Relaxed crystal structures

MnFe4Al3 (P4/mmm), relaxed in r2SCAN:
{"group": "P4/mmm", "cell": {"a": 3.687, "c": 7.542}, "sites": [["Mn", "1a", 0, 0, 0], ["Al", "1c", 0.5, 0.5, 0], ["Al", "1b", 0, 0, 0.5], ["Al", "1d", 0.5, 0.5, 0.5], ["Fe", "4i", 0, 0.5, 0.2535]]}
